Relaxed structures: amorphous Sn38In36Ga26 oxide

A learned potential made each cell by melting and quenching, and DFT then relaxed it at 0 K.

A cell of the glass, with its volume free (Ga10In14O64Sn14), relaxed in r2SCAN+rVV10:
102
Lattice="10.9009 0 0 0 10.9009 0 0 0 10.9009" pbc="T T T"
O 4.027 8.604 0.25
O 3.375 0.445 0.258
O 9.005 0.553 0.262
O 6.194 1.134 0.287
O 10.726 3.097 0.303
Sn 10.616 10.167 0.321
Ga 7.383 10.595 0.335
In 9.524 4.873 0.366
O 1.317 8.932 0.458
O 4.709 6.15 0.604
O 7.714 6.064 0.743
O 2.588 2.911 0.766
Ga 1.253 7.224 1.083
O 6.961 9.09 1.242
In 3.073 4.869 1.448
Sn 8.568 7.938 1.454
O 0.822 0.478 1.599
O 10.486 6.592 1.57
In 5.443 2.393 1.734
In 2.542 10.158 1.742
Ga 4.464 7.641 1.932
Sn 1.005 2.461 1.991
O 9.846 9.399 2.014
O 7.091 3.447 2.347
O 2.669 6.918 2.268
O 1.264 4.387 2.542
O 9.302 4.485 2.606
O 4.361 3.882 2.692
O 4.095 9.317 2.791
In 7.187 5.392 3.03
O 8.018 0.799 3.114
Ga 8.601 2.702 3.106
Ga 10.792 5.44 3.091
O 10.337 2.003 3.224
O 8.174 7.224 3.221
O 5.448 6.691 3.26
In 9.977 10.823 3.516
O 2.37 1.822 3.559
O 5.243 1.5 3.785
O 1.207 9.899 3.806
Sn 3.952 2.98 4.424
O 0.079 6.432 4.591
Ga 4.501 9.403 4.563
O 6.319 9.678 4.611
Ga 1.849 0.496 4.76
Sn 6.886 0.768 4.77
O 9.391 9.287 4.79
O 7.997 2.738 4.971
In 4.439 6.042 4.969
O 5.58 4.146 5.128
O 2.92 4.654 5.071
O 8.179 5.587 5.105
In 7.763 8.03 5.111
In 0.291 8.421 5.101
O 0.016 3.685 5.486
O 3.738 7.927 5.45
O 3.404 10.613 5.511
O 0.291 0.848 5.711
O 8.53 0.52 6.12
O 3.3 2.282 6.204
Sn 9.618 2.289 6.173
Sn 10.037 5.446 6.156
Sn 7.003 4.568 6.449
O 6.073 6.468 6.363
O 6.04 0.771 6.66
In 1.84 3.786 6.68
O 9.507 7.278 6.803
O 1.038 9.098 6.875
O 7.144 8.822 7.01
Sn 4.095 0.691 7.204
O 8.844 4.075 7.177
O 0.871 5.616 7.174
In 2.91 8.462 7.259
In 0.363 10.898 7.727
Sn 7.645 10.594 7.769
Ga 6.231 7.529 7.882
O 10.472 2.05 7.973
O 4.387 9.665 8.048
O 2.326 0.658 8.157
O 6.259 4.219 8.33
O 9.48 9.747 8.281
O 7.913 1.468 8.703
O 2.391 7.178 8.731
O 2.029 3.817 8.781
Sn 9.39 7.683 8.751
O 4.693 1.579 8.96
Ga 1.269 5.591 9.019
O 5.054 6.757 9.041
O 7.593 6.762 8.96
Sn 6.416 2.541 9.519
O 6.749 9.989 9.516
O 10.383 6.043 9.574
O 0.342 0.569 9.836
In 2.493 1.952 9.83
Sn 9.643 2.018 9.832
In 4.724 10.302 10.061
O 8.258 3.477 10.244
Sn 6.294 5.565 10.197
Ga 3.582 7.097 10.153
O 9.454 8.516 10.578
O 5.523 3.779 10.819
O 2.027 5.952 10.801
